Relaxed structures: NbRe on amorphous ZrO2

The learned potential PET-MAD made the oxide and the electrode by melting and quenching. DFT then relaxed the atoms toward forces of 0.1 eV/Å.

A periodic stack of oxide and electrode (Nb37O84Re37Zr42), relaxed in r2SCAN:
200
Lattice="10.5 0 0 0 10.5 0 0 0 25.8806" pbc="T T T"
Zr 2.053 7.723 0.212
Zr 7.543 2.671 0.424
Zr 9.768 10.213 0.387
Zr 2.157 2.299 0.468
Zr 9.75 5.149 0.45
O 0.338 8.608 0.577
O 3.353 3.914 0.777
O 1.046 6.005 0.878
O 5.721 9.163 0.892
O 3.643 6.361 1.003
O 5.972 1.289 1.132
O 6.277 6.565 1.329
O 0.787 0.893 1.436
O 6.003 3.886 1.462
O 8.589 1.114 1.567
O 3.018 8.917 1.617
O 8.431 8.966 1.692
O 0.985 3.555 1.788
O 8.559 3.881 1.752
O 3.374 1.46 1.948
O 9.082 6.283 2.059
Zr 2.409 5.045 2.253
Zr 4.65 7.702 2.289
Zr 6.903 10.17 2.277
Zr 10.031 2.319 2.778
Zr 7.271 5.272 2.788
Zr 2.219 10.497 2.815
Zr 5.146 2.537 2.942
Zr 9.394 7.902 3.242
O 3.825 4.098 3.439
O 0.62 9.156 3.428
O 2.894 6.806 3.46
O 5.71 8.939 3.519
O 6.504 1.086 3.685
O 5.437 6.431 3.794
O 9.775 3.922 3.901
O 1.298 1.559 3.965
O 6.507 3.824 4.059
O 8 6.607 4.244
O 9.276 1.194 4.341
O 8.113 9.182 4.352
O 3.048 9.644 4.478
O 4.092 1.72 4.561
O 0.138 6.83 4.624
O 1.905 4.765 4.831
Zr 1.658 8.149 5.015
Zr 3.945 5.707 5.075
Zr 6.591 7.713 5.13
Zr 7.646 0.472 5.379
Zr 2.582 2.868 5.409
Zr 10.381 4.927 5.415
Zr 0.313 0.743 5.756
Zr 4.403 0.219 5.872
O 0.486 2.823 6.09
O 4.241 3.972 6.146
O 3.254 7.383 6.107
O 5.856 6.037 6.216
O 6.157 9.525 6.152
O 6.179 1.678 6.3
O 8.482 4.517 6.272
O 0.526 9.23 6.284
O 2.373 0.878 6.357
Zr 6.485 3.809 6.357
O 9.037 0.36 6.8
Nb 0.57 3.095 8.096
Nb 9.843 9.361 8.145
Nb 3.7 4.147 8.243
Nb 8.857 5.003 8.203
Nb 3.24 7.274 8.179
Re 5.437 1.409 8.347
Nb 5.922 6.129 8.325
Nb 6.519 9.46 8.334
Nb 2.822 1.228 8.359
Re 1.305 5.306 8.692
Re 8.149 7.458 8.841
Re 6.74 3.589 9.12
Re 4.119 9.445 9.407
Re 7.922 1.049 9.479
Re 1.594 8.955 9.713
Nb 0.192 0.92 9.911
Nb 10.455 7.022 10.111
Re 9.447 3.269 10.376
Re 2.078 3.374 10.374
Re 4.447 2.448 10.52
Nb 5.628 7.771 10.788
Nb 4.955 4.978 10.895
Nb 2.686 6.583 10.886
Nb 7.929 5.575 11.005
Nb 5.924 0.237 11.094
Re 2.705 0.696 11.124
Nb 8.277 8.861 11.084
Re 6.938 2.83 11.453
Re 0.461 4.887 11.778
Nb 8.88 0.912 12.054
Nb 0.592 9.513 12.085
Nb 3.612 9.05 12.382
Nb 1.072 2.207 12.549
Nb 9.597 6.798 13.004
Re 4.452 1.712 13.144
Re 8.939 3.518 13.124
Nb 3.265 4.186 13.102
Re 6.998 7.01 13.158
Re 6.207 4.428 13.281
Re 4.465 6.767 13.342
Re 1.885 6.646 13.406
Re 6.075 9.434 13.508
Re 7.083 1.551 13.812
Re 2.508 0.244 13.981
Re 8.765 9.231 14.013
Nb 0.417 4.311 14.56
Re 1.001 8.821 14.593
Nb 10.243 0.945 14.673
Re 8.1 5.303 14.942
Nb 5.518 3.11 15.423
Nb 3.74 8.41 15.428
Re 4.912 0.308 15.518
Re 10.16 6.868 15.482
Nb 2.514 2.379 15.605
Re 5.393 5.783 15.602
Nb 2.655 5.611 15.739
Re 8.543 2.719 15.844
Nb 7.251 7.925 15.837
Re 7.589 0.252 15.991
Re 9.854 9.237 16.687
Nb 1.902 10.268 16.861
Re 10.01 4.665 16.982
Re 7.115 4.406 17.195
Nb 10.4 1.878 17.438
Re 4.069 1.56 17.618
Re 1.771 3.988 17.701
Nb 0.92 7.428 17.684
Re 3.644 6.962 17.783
Nb 6.639 1.78 17.898
Nb 5.362 9.431 17.903
Nb 4.455 4.151 17.991
Nb 8.697 6.549 18.027
Re 6.043 6.938 18.014
Nb 7.98 9.64 18.443
O 2.59 0.403 18.873
O 10.321 6.838 19.403
O 2.497 7.258 19.467
O 7.539 0.928 19.591
O 10.383 1.755 19.61
Zr 1.92 2.118 19.848
O 1.914 4.22 19.838
O 7.211 6.567 19.794
O 4.749 4.339 20.041
Zr 2.786 9.181 20.025
O 4.819 9.658 19.966
Zr 6.775 4.578 20.055
O 8.753 3.937 20.294
Zr 0 4.925 20.318
Zr 3.349 5.69 20.586
Zr 6.274 8.194 20.711
O 8.385 8.868 20.652
Zr 5.409 0.987 20.884
Zr 8.745 2.02 20.857
O 0.973 9.483 20.95
O 3.547 1.808 21.093
Zr 10.111 7.972 21.07
O 6.644 2.6 21.207
O 1.421 6.311 21.586
O 4.592 7.157 21.614
O 9.372 6.151 21.758
O 6.508 10.025 21.872
O 0.434 3.675 22.008
O 3.149 9.327 22.146
O 3.127 4.374 22.322
O 6.696 5.007 22.304
O 9.301 0.802 22.399
O 1.538 1.371 22.614
O 8.54 3.184 22.917
O 5.088 1.477 23.026
O 10.103 8.715 23.03
Zr 8.182 9.64 23.001
Zr 3.253 2.478 23.108
Zr 1.298 9.942 23.061
O 7.462 7.689 23.174
Zr 6.47 3.169 23.255
Zr 1.473 5.187 23.271
Zr 8.258 5.748 23.382
Zr 4.009 7.929 23.464
Zr 10.273 2.426 23.67
O 5.378 9.238 24.243
O 4.702 3.689 24.31
O 10.184 5.18 24.263
O 2.632 6.527 24.303
O 1.674 3.268 24.454
O 2.455 9.006 24.539
O 6.986 1.57 24.633
O 0.191 0.518 24.651
O 5.361 6.706 24.691
O 3.406 1.278 25.006
O 7.116 4.298 24.975
O 8.103 9.614 25.029
Zr 5.265 0.52 25.11
O 8.407 6.533 25.383
Zr 6.882 7.869 25.488
O 9.543 2.94 25.55
Zr 5.02 4.991 25.813

A periodic stack of oxide and electrode (Nb37O84Re37Zr42), relaxed in r2SCAN:
200
Lattice="10.5 0 0 0 10.5 0 0 0 26.4774" pbc="T T T"
Zr 8.216 1.129 0.337
Zr 6.321 4.882 0.257
Zr 4.099 10.169 0.318
Zr 3.656 2.976 0.549
O 0.292 4.901 0.498
O 7.307 3.206 0.915
O 7.76 9.55 0.855
O 1.818 2.361 1.221
O 2.263 9.903 1.244
O 9.736 2.302 1.291
Zr 10.008 6.461 1.278
O 6.29 6.644 1.46
O 4.579 1.36 1.55
O 4.688 4.337 1.672
O 10.206 10.326 1.658
O 5.26 9.491 1.841
O 3.638 7.474 1.9
O 8.905 5.007 2.443
O 7.73 0.983 2.466
Zr 0.815 1.303 2.573
Zr 8.301 3.106 2.77
O 0.75 7.23 2.76
O 8.668 7.488 2.794
Zr 8.594 9.467 2.758
Zr 2.247 8.477 2.879
Zr 5.249 7.703 3.023
Zr 5.729 0.658 3.15
O 6.34 2.731 3.654
Zr 4.307 4.296 3.738
O 3.034 2.68 3.79
O 1.405 10.275 3.814
O 10.128 2.386 3.853
O 6.731 9.317 3.863
O 2.867 5.517 4.227
O 5.627 5.989 4.237
Zr 8.834 6 4.288
O 3.783 8.516 4.285
O 9.275 9.801 4.635
O 8.254 4.046 4.718
O 4.843 0.822 4.899
O 10.476 5.369 5.239
O 7.791 7.119 5.58
Zr 3.349 1.916 5.653
O 4.812 3.589 5.689
Zr 0.522 9.904 5.726
Zr 6.81 2.784 5.761
Zr 10.276 3.191 5.754
Zr 1.89 5.865 5.914
Zr 7.717 9.284 6.03
O 1.84 3.682 6.126
O 1.504 8.03 6.08
O 2.558 0.068 6.214
O 7.225 0.789 6.154
Zr 5.903 6.397 6.346
O 0.428 1.339 6.356
O 3.809 6.729 6.473
O 5.779 8.537 6.577
Zr 3.639 8.858 6.551
O 8.668 2.845 6.882
O 6.789 4.657 7.104
O 9.572 9.11 7.11
Re 5.084 3.541 7.922
Nb 1.657 0.714 8.128
Nb 2.401 3.427 8.089
Nb 7.017 1.06 8.29
Nb 0.891 8.047 8.269
Nb 8.522 3.972 8.57
Nb 3.574 6.474 8.575
Nb 6.031 8.477 8.742
Re 8.787 6.534 9.031
Re 4.488 1.353 9.146
Re 6.223 5.627 9.105
Nb 8.825 9.292 9.057
Re 0.673 5.606 9.172
Re 3.507 9.347 9.37
Re 0.424 3.014 9.876
Re 6.584 3.023 10.091
Re 8.893 1.42 10.153
Nb 3.787 4.322 10.292
Nb 0.888 10.01 10.502
Re 2.444 1.674 10.588
Nb 6.204 10.45 10.811
Nb 2.131 7.087 11.018
Re 4.789 7.305 11.041
Re 7.418 7.413 11.068
Re 10.02 7.427 11.058
Nb 9.302 4.525 11.313
Re 6.184 5.017 11.695
Nb 4.608 2.431 11.955
Nb 3.633 9.672 11.995
Nb 8.717 9.807 12.071
Re 1.677 3.894 12.329
Nb 10.386 1.675 12.532
Nb 7.588 2.385 12.49
Re 3.864 5.218 12.891
Re 0.979 9.013 12.892
Re 2.214 1.007 13.131
Re 0.592 6.204 13.084
Nb 6.166 8.271 13.218
Nb 7.946 5.504 13.635
Re 9.188 7.914 13.828
Nb 3.235 7.538 13.851
Re 5.969 3.775 14.057
Nb 5.457 0.815 14.155
Re 10.262 3.784 14.175
Nb 3.446 2.951 14.636
Re 7.742 10.149 14.602
Re 10.391 10.436 14.714
Re 2.648 9.864 15.106
Nb 8.317 2.244 15.27
Nb 1.871 5.166 15.272
Re 0.891 7.896 15.381
Nb 4.988 5.78 15.459
Re 1.015 2.053 15.637
Re 9.635 5.979 15.635
Re 5.042 8.92 15.553
Re 7.285 7.448 15.652
Re 5.639 2.84 16.383
Re 7.352 4.885 16.645
Re 3.702 1.021 16.676
Nb 9.187 8.756 16.723
Re 6.645 0.221 16.814
Nb 3.129 7.295 16.877
Re 9.622 0.918 17.222
Re 3.151 3.871 17.212
Nb 10.242 3.712 17.293
Nb 1.267 9.897 17.416
Re 0.711 6.403 17.653
Nb 6.22 7.547 17.944
Nb 7.594 2.672 18.215
Nb 4.253 9.477 18.161
Nb 8.571 6.343 18.335
Nb 1.829 2.072 18.483
Nb 5.027 4.969 18.472
Nb 5.035 1.625 18.765
Zr 7.63 10.102 19.448
O 5.817 3.409 19.682
O 0.941 6.442 19.674
O 7.412 7.954 19.78
O 3.162 9.078 19.906
Zr 2.801 7.016 19.998
O 5.608 10.388 20.029
O 7.788 1.616 20.228
Zr 9.879 1.64 20.319
Zr 0.164 4.624 20.263
O 8.981 5.79 20.283
O 9.69 10.013 20.281
O 1.234 2.671 20.407
O 4.106 5.425 20.35
O 3.72 1.707 20.484
Zr 3.338 3.608 21.139
Zr 7.022 3.272 21.273
Zr 3.99 10.332 21.3
O 9.274 3.464 21.57
Zr 7.989 6.976 21.566
O 1.799 4.872 21.699
O 1.748 7.92 21.797
Zr 0.319 9.438 21.87
O 7.137 5.109 22.032
O 2.154 0.018 22.324
O 10.044 0.849 22.447
O 9.363 8.164 22.393
O 5.182 3.587 22.498
O 7.322 10.159 22.537
O 6.332 7.351 22.746
O 4.235 8.749 22.66
O 7.458 2.278 23.037
O 2.782 2.876 23.087
O 4.758 0.738 23.173
Zr 5.673 5.588 23.548
O 8.975 5.953 23.453
Zr 8.82 3.952 23.628
O 3.663 6.118 23.594
Zr 2.516 7.995 23.643
Zr 6.001 9.222 23.627
Zr 8.592 0.622 23.781
Zr 2.028 4.787 23.856
Zr 2.625 1.098 23.973
O 0.514 9.096 24.027
O 0.231 3.978 24.201
Zr 5.67 2.346 24.271
O 1.154 6.58 24.26
Zr 9.629 7.489 24.525
O 7.006 4.245 24.625
O 7.817 8.583 24.648
O 2.731 9.54 25.142
O 6.853 0.968 25.223
O 9.061 2.45 25.163
O 1.185 1.25 25.315
O 5.865 6.415 25.363
O 9.405 0.011 25.581
O 4.032 1.417 25.552
O 2.359 3.823 25.636
O 4.93 3.79 25.598
O 5.351 9.097 25.585
Zr 0.769 9.826 26.132
Zr 0.402 3.114 26.152
O 8.476 6.569 26.28
O 0.142 7.944 26.403
Zr 6.899 7.968 26.453

A periodic stack of oxide and electrode (Nb37O84Re37Zr42), relaxed in r2SCAN:
200
Lattice="10.5 0 0 0 10.5 0 0 0 26.6195" pbc="T T T"
O 3.854 3.346 0.031
Zr 1.593 5.821 0.034
Zr 6.227 6.542 0.038
Zr 8.043 9.543 0.011
Zr 7.797 2.634 0.114
O 4.295 10.466 0.091
O 0.517 1.114 0.424
Zr 2.021 2.47 0.712
O 4.47 7.197 0.679
O 5.896 1.902 0.79
O 8.351 0.857 0.937
O 6.424 4.63 0.938
O 2.086 7.612 1.165
O 7.813 6.951 1.319
O 6.435 9.312 1.307
O 1.761 4.349 1.481
O 10.435 6.295 1.468
Zr 4.882 3.698 1.77
O 9.227 9.225 1.792
O 3.482 1.635 2.027
O 8.446 3.081 2.046
Zr 8.748 5.181 1.989
Zr 5.274 0.301 2.11
Zr 9.955 0.77 2.219
Zr 0.363 7.924 2.587
O 3.758 9.459 2.64
O 1.038 2.147 2.721
O 3.852 5.139 2.728
Zr 3.774 7.265 2.795
O 0.952 9.951 2.897
O 5.866 7.153 3.023
Zr 7.427 8.475 2.975
O 5.712 2.59 3.321
Zr 1.488 4.151 3.527
O 10.097 4.535 3.46
O 6.593 10.288 3.615
Zr 2.433 0.701 3.699
O 7.382 4.91 3.712
O 1.839 7.127 3.788
O 9.24 7.669 3.852
O 9.168 1.301 3.993
Zr 7.767 2.847 4.031
O 2.884 2.752 4.344
O 4.171 6.931 4.838
Zr 6.133 6.199 4.882
O 4.109 0.515 5.001
O 6.916 8.227 5.082
Zr 4.699 2.556 5.211
O 1.312 0.725 5.485
O 6.58 1.709 5.545
O 1.788 4.874 5.464
O 5.321 4.467 5.725
O 8.806 3.105 5.763
Zr 2.446 6.791 5.921
O 8.639 10.047 5.903
Zr 6.471 10.208 5.871
Zr 8.944 7.931 5.994
Zr 9.874 1.284 6.116
O 7.821 6.176 6.213
O 0.437 7.433 6.299
O 2.76 8.778 6.602
Zr 2.97 0.358 7.035
O 3.68 2.426 7.054
Nb 1.872 3.624 7.098
Nb 8.343 4.393 7.226
O 5.017 10.116 7.418
Nb 4.907 4.935 7.734
Nb 0.996 8.89 7.833
Re 8.542 9.939 8.076
Nb 0.216 6.256 8.164
Nb 6.944 7.014 8.172
Nb 4.202 8.309 8.336
Re 10.433 3.736 8.68
Re 8.093 1.806 8.829
Nb 0.283 1.063 9.038
Re 2.648 4.91 9.112
Nb 4.202 2.379 9.179
Re 6.724 3.97 9.234
Nb 5.852 0.058 9.375
Re 8.602 5.827 9.688
Re 2.201 7.458 9.773
Re 4.767 6.369 10.034
Re 2.392 10.365 9.981
Nb 9.93 8.582 10.11
Re 1.837 2.898 10.531
Nb 6.909 8.129 10.535
Re 0.511 5.578 10.75
Re 8.434 0.396 10.796
Nb 9.137 3.331 11
Re 4.538 4.035 11.129
Nb 4.04 8.813 11.36
Re 6.672 2.34 11.637
Re 6.803 5.222 11.66
Nb 0.558 0.678 11.805
Nb 4.351 1.234 11.864
Re 1.219 8.287 11.995
Re 2.633 5.562 12.078
Nb 9.041 6.424 12.284
Nb 6.617 9.95 12.487
Re 4.866 6.743 12.721
Re 9.078 9.034 12.71
Re 2.762 2.971 12.892
Re 0.333 3.78 12.951
Re 2.596 10.426 13.263
Nb 8.969 1.356 13.577
Nb 8.114 4.124 13.79
Nb 5.163 4.168 13.848
Nb 0.594 6.218 13.92
Re 2.85 7.722 13.932
Re 6.975 7.081 13.96
Re 6.229 1.561 14.206
Re 1.136 1.762 14.493
Nb 0.417 9.397 14.513
Nb 4.803 9.363 14.6
Re 3.866 1.801 15.018
Re 2.522 4.519 14.965
Nb 7.837 9.894 15.106
Re 4.447 6.397 15.524
Nb 9.036 7.035 15.632
Nb 10.081 3.923 15.783
Re 6.955 5.307 15.828
Re 7.69 2.389 16.048
Nb 2.447 10.171 16.213
Re 9.966 1.146 16.277
Nb 1.706 7.107 16.324
Nb 6.729 8.103 16.669
Re 5.536 0.411 16.844
Re 1.899 2.593 16.796
Re 4.878 3.523 16.769
Re 10.283 8.983 17.064
Re 4.286 8.593 17.404
Nb 2.833 4.92 17.784
Nb 8.263 10.412 17.803
Nb 7.218 3.963 17.96
Nb 5.315 6.199 18.087
Nb 3.667 1.659 18.24
Nb 0.822 0.213 18.502
Nb 1.93 8.091 18.639
Zr 6.218 1.293 19.581
O 8.02 0.35 19.748
O 7.316 3.081 19.786
O 2.418 4.83 19.895
O 5.328 6.355 20.094
O 4.481 2.416 20.213
Zr 4.34 4.529 20.404
O 1.205 7.227 20.395
Zr 5.258 8.468 20.441
O 0.248 10.474 20.521
O 7.417 8.379 20.724
O 10.482 3.305 20.852
O 5.34 10.497 20.934
Zr 0.736 5.282 21.032
O 9.185 5.506 20.961
Zr 8.431 3.543 21.391
Zr 8.822 9.929 21.359
Zr 1.611 8.971 21.549
O 3.591 8.197 21.609
O 2.579 0.348 21.72
Zr 0.834 1.65 21.821
O 6.836 5.016 21.848
Zr 7.879 6.82 21.958
Zr 4.198 1.483 22.145
O 9.047 1.515 22.069
O 2.548 2.881 22.053
O 9.7 8.185 22.057
O 6.402 2.367 22.338
O 4.152 5.152 22.481
O 5.889 7.668 22.712
O 0.841 4.938 23.025
O 7.585 10.036 22.984
O 0.419 10.172 23.109
O 1.723 7.668 23.194
Zr 3.699 6.951 23.35
O 8.367 3.766 23.478
Zr 5.947 4.221 23.529
O 0.707 2.287 23.708
O 4.781 0.397 23.816
Zr 7.73 1.49 23.753
O 8.859 6.538 23.766
O 4.268 2.945 23.891
Zr 2.316 3.72 24.021
Zr 10.409 8.095 24.087
Zr 5.996 9.212 24.085
Zr 9.727 4.806 24.644
O 4.226 8.291 24.777
O 5.877 5.647 24.865
O 2.833 5.706 24.922
Zr 0.561 0.66 25.021
O 6.521 2.792 25.034
O 9.101 1.828 25.216
O 9.564 9.501 25.299
O 6.841 0.26 25.353
O 2.482 1.669 25.394
O 0.202 6.554 25.426
O 6.975 8.127 25.51
O 1.625 9.341 25.46
Zr 4.744 1.65 25.58
O 0.986 3.996 25.684
O 8.816 4.496 26.44
Zr 3.228 8.842 26.478

A periodic stack of oxide and electrode (Nb37O84Re37Zr42), relaxed in r2SCAN:
200
Lattice="10.5 0 0 0 10.5 0 0 0 26.623" pbc="T T T"
Zr 9.057 8.784 0.14
O 2.694 0.014 0.432
Zr 10.193 3.894 0.387
Zr 4.112 6.995 0.377
O 1.428 2.514 0.587
Zr 7.312 5.537 0.553
O 8.741 2.264 0.671
O 5.186 8.782 0.774
O 0.063 10.24 0.791
O 2.31 7.722 0.929
Zr 6.627 2.232 1.156
O 7.845 7.525 1.215
O 1.142 4.918 1.281
O 5.511 5.922 1.348
O 3.607 3.624 1.683
O 8.174 10.017 1.739
O 8.992 5.208 1.807
O 10.416 7.912 1.83
Zr 1.617 9.386 1.848
O 5.552 0.696 1.996
O 6.752 4.077 2.219
Zr 9.525 0.97 2.383
Zr 6.361 9.261 2.423
Zr 1.617 6.368 2.522
O 10.228 3.023 2.567
O 3.69 6.611 2.646
Zr 1.897 2.971 2.682
O 0.994 0.586 2.891
Zr 4.751 4.742 2.937
O 7.78 1.936 3.141
Zr 8.916 7.076 3.17
Zr 8.506 3.902 3.413
O 3.034 1.494 3.472
O 4.476 9.385 3.558
O 2.462 4.643 3.709
O 6.895 7.775 3.684
O 1.875 8.375 3.722
O 0.266 6.205 3.989
O 5.13 2.965 4.066
O 9.691 0.771 4.436
Zr 4.741 0.884 4.358
O 8.267 5.58 4.433
O 6.72 10.317 4.374
Zr 4.008 7.623 4.49
O 4.97 5.491 4.795
O 9.275 8.242 4.786
Zr 1.398 0.879 4.917
O 1.106 2.825 4.92
Zr 7.968 1.293 5.279
O 8.511 3.275 5.44
Zr 0.75 7.721 5.548
O 2.563 6.51 5.566
Zr 7.289 8.516 5.638
Zr 1.649 4.652 5.811
O 3.273 0.842 5.873
Zr 5.197 3.763 5.987
O 5.275 7.965 6.048
O 0.672 9.763 6.041
O 5.946 1.681 6.082
O 0.083 5.833 6.613
O 8.128 10.212 6.625
O 3.296 3.72 6.695
Zr 8.579 5.034 6.754
O 7.823 6.915 6.756
O 6.643 4.501 7.076
Nb 3.664 7.463 7.376
Re 2.21 9.494 7.431
Nb 6.446 0.524 7.905
Nb 3.47 1.652 7.913
Nb 9.939 9.906 7.893
Nb 3.337 4.918 8.546
Nb 6.976 7.571 8.562
Nb 0.567 5.495 8.795
Re 4.389 9.758 8.993
Nb 6.158 4.708 9.065
Nb 10.313 2.777 9.188
Re 1.666 0.575 9.403
Nb 1.672 8.129 9.529
Re 7.568 1.958 9.656
Re 9.266 8.234 9.667
Re 5.072 2.38 9.899
Re 9.438 0.389 10.126
Re 8.655 4.699 10.087
Re 6.715 9.617 10.214
Nb 2.468 3.196 10.254
Nb 4.527 7.419 10.287
Re 2.138 5.879 11.147
Nb 7.254 6.754 11.161
Re 4.554 4.91 11.32
Nb 3.729 10.264 11.428
Re 0.229 4.199 11.594
Nb 10.159 6.877 11.625
Re 0.697 9.607 11.632
Re 1.215 1.578 11.797
Re 6.62 3.573 11.818
Nb 8.952 2.134 12.017
Re 6.54 0.865 12.12
Re 8.555 9.32 12.195
Re 4.151 2.209 12.427
Nb 2.772 7.677 12.804
Re 5.934 8.777 12.768
Nb 2.701 4.258 13.212
Nb 8.473 4.748 13.157
Re 5.527 6.308 13.236
Nb 2.153 0.394 13.955
Re 0.398 3.07 13.994
Re 8.125 7.195 13.954
Nb 0.067 8.596 13.997
Re 9.786 0.607 14.082
Nb 0.67 5.948 14.147
Re 5.168 0.767 14.312
Re 7.62 2.033 14.476
Nb 5.623 3.842 14.48
Nb 4.346 8.642 14.834
Nb 7.523 9.566 14.938
Re 3.362 2.677 15.235
Re 3.708 5.849 15.163
Nb 9.415 4.325 15.813
Re 2.045 7.666 15.915
Re 0.915 1.872 16.147
Nb 6.46 6.506 16.17
Re 9.508 7.312 16.165
Re 3.054 0.094 16.347
Re 0.399 9.69 16.261
Nb 1.816 4.604 16.463
Re 8.923 1.28 16.578
Nb 5.936 1.469 16.698
Re 7.18 3.705 16.997
Re 5.498 9.464 16.973
Re 4.672 4.191 17.166
Nb 8.4 9.164 17.78
Nb 3.052 2.096 18.004
Nb 8.275 5.782 18.031
Nb 3.895 6.516 17.975
Nb 0.078 3.305 18.257
Nb 2.857 9.082 18.33
Nb 0.488 0.288 18.546
Re 6.221 7.765 18.489
Nb 8.191 2.166 18.891
O 9.591 9.537 19.522
O 2.017 7.438 19.707
O 3.379 2.265 20.094
Zr 2.799 4.191 20.102
O 0.758 4.294 20.058
O 3.931 9.666 20.114
O 4.13 5.781 20.239
O 7.981 5.811 20.188
O 7.494 0.625 20.527
O 5.767 7.687 20.515
Zr 0.426 8.369 20.65
Zr 2.356 0.597 20.755
O 8.591 2.806 20.958
Zr 9.526 4.759 20.963
Zr 3.613 7.693 20.989
Zr 5.947 9.77 21.001
Zr 9.619 0.792 21.146
Zr 6.276 5.787 21.261
O 5.914 3.903 21.697
O 2.034 9.259 21.782
O 10.2 6.599 21.882
O 5.303 0.891 21.96
O 0.894 1.593 22.028
Zr 6.816 2.136 21.988
O 9.926 9.456 22.1
O 2.56 4.218 22.33
O 4.58 8.818 22.507
O 2.544 7.084 22.708
O 7.094 8.841 22.672
O 9.941 4.072 22.858
O 7.782 5.661 23.027
O 8.391 0.883 23.145
O 5.228 6.248 23.06
Zr 1.175 3.155 23.314
Zr 2.89 8.965 23.689
Zr 8.775 9.377 23.712
O 7.131 2.885 23.842
Zr 9.804 5.93 23.899
Zr 3.141 5.628 23.968
Zr 6.29 4.684 24.24
Zr 5.847 8.114 24.196
O 4.397 4.038 24.445
O 1.183 5.097 24.463
O 1.469 10.027 24.515
O 2.302 2.206 24.787
O 9.764 7.824 24.843
O 4.626 9.816 24.767
O 3.781 7.498 24.932
Zr 8.254 1.797 25.12
O 10.243 2.558 25.173
O 7.427 8.817 25.302
O 9.392 0.03 25.369
O 6.245 6.383 25.504
Zr 0.95 0.87 25.812
O 9.106 5.162 25.772
O 6.805 0.899 26.179
Zr 3.269 3.358 26.24
O 6.837 3.792 26.192
O 3.248 5.375 26.166
Zr 4.686 0.127 26.562
O 4.745 2.149 26.611
